Relaxed surfaces of InN3Na2Hf2O2 (R-3m)

Miller indices refer to the conventional cell with roughly a = 3.3 Å, c = 40.1 Å. A slab's termination, or an adsorbate's site, needn't be the most stable one. Unless it was free, the lattice is the bulk crystal's, which may come from another functional.

A (0001) slab (4 Hf, 2 In, 6 N, 4 Na and 4 O atoms), relaxed in r2SCAN with the first 6 atoms held:
20
Lattice="3.239 0 0 0 5.6102 0 0 0 28.7551" pbc="T T F"
Na 0 1.87 12.946
Na 1.62 4.675 12.946
N 1.62 0.935 14.708
N 0 3.74 14.708
Hf 0 0 15.678
Hf 1.62 2.805 15.678
Na 0 0.055 7.825
O 1.62 4.723 9.018
O 0 1.831 9.112
In 0 3.716 10.162
In 1.62 0.954 10.281
O 1.62 2.836 11.386
O 0 5.578 11.394
N 0 1.876 17.084
N 1.62 4.667 17.116
Hf 1.62 0.924 18.476
Hf 0 3.771 18.576
N 0 0.034 19.45
N 1.62 2.778 19.52
Na 0 1.822 20.964

A (1 0 -1 10) slab (10 Hf, 5 In, 15 N, 10 Na and 10 O atoms), relaxed in r2SCAN:
50
Lattice="3.239 0 0 0 16.6323 0 0 0 24.6829" pbc="T T F"
Na 1.62 1.782 7.524
N 0 3.762 7.556
Na 1.62 11.765 7.558
O 0 13.588 7.585
Hf 1.62 4.957 7.783
N 0 6.804 7.814
In 1.62 14.969 7.768
O 0 16.465 7.782
Hf 1.62 8.325 7.911
N 0 9.727 7.924
N 1.62 5.228 9.865
O 1.62 15.138 9.944
In 0 0.011 9.996
Na 0 3.232 10.002
N 1.62 8.315 10.001
Hf 0 10.075 9.979
Na 0 13.349 10.015
O 1.62 1.473 10.125
Hf 0 6.523 10.072
N 1.62 11.369 10.232
N 0 6.875 12.141
O 0 0.095 12.22
In 1.62 1.577 12.341
N 0 9.893 12.341
Hf 1.62 11.592 12.326
Na 1.62 14.957 12.308
Na 1.62 4.829 12.375
Hf 1.62 8.194 12.357
O 0 3.059 12.463
N 0 12.912 12.542
N 1.62 8.418 14.451
O 1.62 1.68 14.558
Hf 0 13.263 14.611
In 0 3.143 14.687
O 1.62 4.648 14.739
Na 0 6.437 14.668
Hf 0 9.711 14.704
N 1.62 11.471 14.682
Na 0 16.554 14.681
N 1.62 14.558 14.818
N 0 10.059 16.758
Hf 1.62 11.461 16.772
O 0 3.321 16.901
In 1.62 4.817 16.914
N 0 12.982 16.869
Hf 1.62 14.829 16.9
O 0 6.198 17.098
Na 1.62 8.021 17.125
N 0 16.025 17.127
Na 1.62 1.372 17.159

A (0001) slab (2 Hf, 1 In, 3 N, 2 Na and 2 O atoms), relaxed in r2SCAN with the first 4 atoms held:
10
Lattice="3.239 0 0 -1.6195 2.8051 0 0 0 26.9928" pbc="T T F"
O 0 0 11.39
Na 0 1.87 12.946
N 1.62 0.935 14.708
Hf 0 0 15.678
Na 0 0 7.586
O 0 1.87 9.028
In 1.62 0.935 10.256
N 0 1.87 17.013
Hf 1.62 0.935 18.548
N 0 0 19.342

A (10-17) slab (20 Hf, 10 In, 30 N, 20 Na and 20 O atoms), relaxed in r2SCAN with the first 40 atoms held:
100
Lattice="6.4781 0 0 -1.6195 15.233 0 0 0 27.6648" pbc="T T F"
Hf 1.62 2.917 11.585
Hf 4.859 2.917 11.585
N 0 4.603 11.818
N 3.239 4.603 11.818
Hf 1.62 6.29 12.051
Hf 4.859 6.29 12.051
N 0 7.567 12.479
N 3.239 7.567 12.479
Na 1.62 9.56 12.566
Na 4.859 9.56 12.566
O 0 11.367 12.741
O 3.239 11.367 12.741
In 1.62 12.822 13.085
In 4.859 12.822 13.085
O 0 14.278 13.428
O 3.239 14.278 13.428
Na 0 0.852 13.603
Na 3.239 0.852 13.603
N 1.62 2.845 13.69
N 4.859 2.845 13.69
Hf 0 4.122 14.118
Hf 3.239 4.122 14.118
N 1.62 5.809 14.351
N 4.859 5.809 14.351
Hf 0 7.495 14.584
Hf 3.239 7.495 14.584
N 1.62 8.772 15.012
N 4.859 8.772 15.012
Na 0 10.765 15.099
Na 3.239 10.765 15.099
O 1.62 12.572 15.274
O 4.859 12.572 15.274
In 0 14.028 15.617
In 3.239 14.028 15.617
O 0 0.25 15.961
O 3.239 0.25 15.961
Na 1.62 2.057 16.136
Na 4.859 2.057 16.136
N 0 4.05 16.223
N 3.239 4.05 16.223
Na 1.619 7.625 7.314
O 0.057 9.161 7.644
O 3.181 9.161 7.644
In 4.859 10.354 8.044
In 1.619 10.512 8.075
O -0.026 11.919 8.351
O 3.265 11.919 8.351
Na 1.62 13.804 8.388
Na 4.858 13.773 8.37
N 1.621 0.512 8.7
N 4.858 0.513 8.7
Hf 0.001 1.651 9.097
Hf 3.238 1.655 9.097
N 1.62 3.488 9.378
N 4.858 3.489 9.373
Hf -0.008 4.949 9.71
Hf 3.247 4.949 9.71
N 1.619 6.328 9.916
Na -0.027 8.348 9.932
Na 3.266 8.348 9.933
N 4.859 6.301 9.974
O 1.619 10.192 10.249
O 4.859 10.163 10.234
In -0.007 11.645 10.54
In 3.246 11.645 10.54
O 1.619 13.086 10.908
O 4.859 13.084 10.914
Na 0 14.844 11.036
Na 3.239 14.844 11.036
N -0.001 1.652 11.185
N 3.24 1.653 11.185
Hf 1.619 5.283 16.665
Hf 4.859 5.283 16.663
N 0 7.009 16.906
N 3.239 6.999 16.901
Hf 1.614 8.795 17.121
Hf 4.864 8.795 17.122
N 0 10.041 17.547
N 3.239 10.018 17.526
Na 1.593 12.093 17.842
Na 4.885 12.093 17.842
O 0 13.91 17.831
O 3.239 13.888 17.931
In 0.006 0.136 18.115
In 3.233 0.135 18.115
O 1.62 1.47 18.516
O 4.858 1.461 18.518
N 1.618 5.273 18.741
N 4.861 5.273 18.741
Na 0 3.264 18.805
Na 3.239 3.259 18.804
Hf 0 6.671 18.974
Hf 3.239 6.652 18.967
N 1.621 8.119 19.299
N 4.857 8.12 19.298
Hf 3.239 9.874 19.628
Hf 0 9.979 19.664
N 1.657 11.021 20.094
N 4.821 11.021 20.095
Na 3.239 12.664 20.643
